Relaxed surfaces of N5Ta6Ag2 (P-3m1)

Miller indices refer to the conventional cell with roughly a = 2.9 Å, c = 21.0 Å. A slab's termination, or an adsorbate's site, needn't be the most stable one. Unless it was free, the lattice is the bulk crystal's, which may come from another functional.

A (0001) slab (2 Ag, 5 N and 6 Ta atoms), relaxed in r2SCAN:
13
Lattice="2.93 0 0 -1.465 2.5375 0 0 0 34.1954" pbc="T T F"
Ag 0 1.692 7.488
Ta 1.465 0.846 9.908
N 0 0 11.385
Ta 1.465 0.846 12.804
N 0 0 14.248
Ta 1.465 0.846 15.686
N 0 0 17.098
Ta 0 1.692 18.509
N 0 0 19.948
Ta 0 1.692 21.391
N 0 0 22.81
Ta 0 1.692 24.287
Ag 1.465 0.846 26.708

A (0001) slab with O added as an adsorbate (14 Ag, 35 N, 1 O and 42 Ta atoms), relaxed in r2SCAN with the first 49 atoms held:
92
Lattice="-1.465 7.6124 0 -7.325 2.5375 0 0 0 34.1954" pbc="T T F"
Ag -2.93 1.692 6.238
Ag -7.325 4.229 6.238
Ag -4.395 4.229 6.238
Ag -1.465 4.229 6.238
Ag -5.86 6.767 6.238
Ag -2.93 6.767 6.238
Ag -7.325 9.304 6.238
Ta -1.465 0.846 8.658
Ta -5.86 3.383 8.658
Ta -2.93 3.383 8.658
Ta -7.325 5.921 8.658
Ta -4.395 5.921 8.658
Ta -1.465 5.921 8.658
Ta -5.86 8.458 8.658
N 0 0 10.135
N -4.395 2.537 10.135
N -1.465 2.537 10.135
N -5.86 5.075 10.135
N -2.93 5.075 10.135
N -7.325 7.612 10.135
N -4.395 7.612 10.135
Ta -1.465 0.846 11.554
Ta -5.86 3.383 11.554
Ta -2.93 3.383 11.554
Ta -7.325 5.921 11.554
Ta -4.395 5.921 11.554
Ta -1.465 5.921 11.554
Ta -5.86 8.458 11.554
N 0 0 12.998
N -4.395 2.537 12.998
N -1.465 2.537 12.998
N -5.86 5.075 12.998
N -2.93 5.075 12.998
N -7.325 7.612 12.998
N -4.395 7.612 12.998
Ta -1.465 0.846 14.436
Ta -5.86 3.383 14.436
Ta -2.93 3.383 14.436
Ta -7.325 5.921 14.436
Ta -4.395 5.921 14.436
Ta -1.465 5.921 14.436
Ta -5.86 8.458 14.436
N 0 0 15.848
N -4.395 2.537 15.848
N -1.465 2.537 15.848
N -5.86 5.075 15.848
N -2.93 5.075 15.848
N -7.325 7.612 15.848
N -4.395 7.612 15.848
Ta -2.93 1.692 17.262
Ta -7.325 4.229 17.261
Ta -4.395 4.229 17.262
Ta -1.465 4.229 17.262
Ta -5.86 6.767 17.263
Ta -2.93 6.767 17.261
Ta -7.325 9.304 17.261
N 0 0 18.7
N -4.394 2.538 18.702
N -1.466 2.538 18.702
N -5.859 5.077 18.704
N -2.93 5.074 18.702
N -7.324 7.611 18.704
N -4.397 7.612 18.704
Ta -2.932 1.693 20.149
Ta -7.325 4.23 20.142
Ta -4.393 4.231 20.149
Ta -1.465 4.227 20.149
Ta -2.931 6.766 20.142
Ta -7.325 9.304 20.142
Ta -5.86 6.767 20.153
N 0 0 21.567
N -4.404 2.543 21.572
N -1.465 2.527 21.572
N -5.86 5.072 21.575
N -2.921 5.08 21.572
N -7.328 7.614 21.575
N -4.392 7.614 21.575
Ta -7.327 4.231 23.024
Ta -2.931 6.764 23.024
Ta -7.323 9.304 23.024
Ta -2.921 1.681 23.055
Ta -4.409 4.227 23.055
Ta -1.46 4.242 23.055
Ta -5.86 6.767 23.091
Ag -2.93 3.383 25.444
Ag -7.322 5.918 25.443
Ag -4.394 5.925 25.443
Ag -5.864 8.457 25.443
Ag -1.489 0.866 25.469
Ag -5.83 3.394 25.469
Ag -1.471 5.89 25.469
O 0 0 26.755

A (0001) slab with O added as an adsorbate (14 Ag, 35 N, 1 O and 42 Ta atoms), relaxed in r2SCAN with the first 49 atoms held:
92
Lattice="-1.465 7.6124 0 -7.325 2.5375 0 0 0 34.1954" pbc="T T F"
Ag -2.93 1.692 6.238
Ag -7.325 4.229 6.238
Ag -4.395 4.229 6.238
Ag -1.465 4.229 6.238
Ag -5.86 6.767 6.238
Ag -2.93 6.767 6.238
Ag -7.325 9.304 6.238
Ta -1.465 0.846 8.658
Ta -5.86 3.383 8.658
Ta -2.93 3.383 8.658
Ta -7.325 5.921 8.658
Ta -4.395 5.921 8.658
Ta -1.465 5.921 8.658
Ta -5.86 8.458 8.658
N 0 0 10.135
N -4.395 2.537 10.135
N -1.465 2.537 10.135
N -5.86 5.075 10.135
N -2.93 5.075 10.135
N -7.325 7.612 10.135
N -4.395 7.612 10.135
Ta -1.465 0.846 11.554
Ta -5.86 3.383 11.554
Ta -2.93 3.383 11.554
Ta -7.325 5.921 11.554
Ta -4.395 5.921 11.554
Ta -1.465 5.921 11.554
Ta -5.86 8.458 11.554
N 0 0 12.998
N -4.395 2.537 12.998
N -1.465 2.537 12.998
N -5.86 5.075 12.998
N -2.93 5.075 12.998
N -7.325 7.612 12.998
N -4.395 7.612 12.998
Ta -1.465 0.846 14.436
Ta -5.86 3.383 14.436
Ta -2.93 3.383 14.436
Ta -7.325 5.921 14.436
Ta -4.395 5.921 14.436
Ta -1.465 5.921 14.436
Ta -5.86 8.458 14.436
N 0 0 15.848
N -4.395 2.537 15.848
N -1.465 2.537 15.848
N -5.86 5.075 15.848
N -2.93 5.075 15.848
N -7.325 7.612 15.848
N -4.395 7.612 15.848
Ta -2.93 1.69 17.262
Ta -7.325 4.228 17.261
Ta -4.395 4.228 17.262
Ta -1.465 4.228 17.262
Ta -5.86 6.766 17.262
Ta -2.93 6.765 17.262
Ta -7.325 9.303 17.262
N -4.395 2.535 18.702
N -1.466 2.535 18.702
N -5.86 5.074 18.702
N -2.93 5.073 18.701
N -7.325 7.61 18.702
N -4.395 7.61 18.702
N -1.465 7.61 18.702
Ta -2.931 1.689 20.147
Ta -7.325 4.226 20.146
Ta -4.395 4.227 20.146
Ta -1.467 4.226 20.145
Ta -5.86 6.764 20.147
Ta -2.93 6.763 20.145
Ta -7.325 9.3 20.147
N -4.398 2.536 21.567
N -1.464 2.531 21.578
N -5.863 5.071 21.578
N -2.93 5.071 21.567
N -7.327 7.605 21.566
N -4.392 7.609 21.567
N -1.464 7.61 21.578
Ta -7.326 4.224 23.028
Ta -4.391 4.206 23.041
Ta -1.452 4.238 23.041
Ta -2.949 6.767 23.041
Ta -2.934 1.675 23.052
Ta -5.87 6.77 23.053
Ta -7.314 9.302 23.052
Ag -2.953 3.38 25.431
Ag -4.378 5.923 25.43
Ag -1.463 5.885 25.431
Ag -5.862 8.446 25.45
Ag -1.459 0.842 25.479
Ag -5.873 3.373 25.48
Ag -7.323 5.897 25.479
O -7.327 4.216 26.851
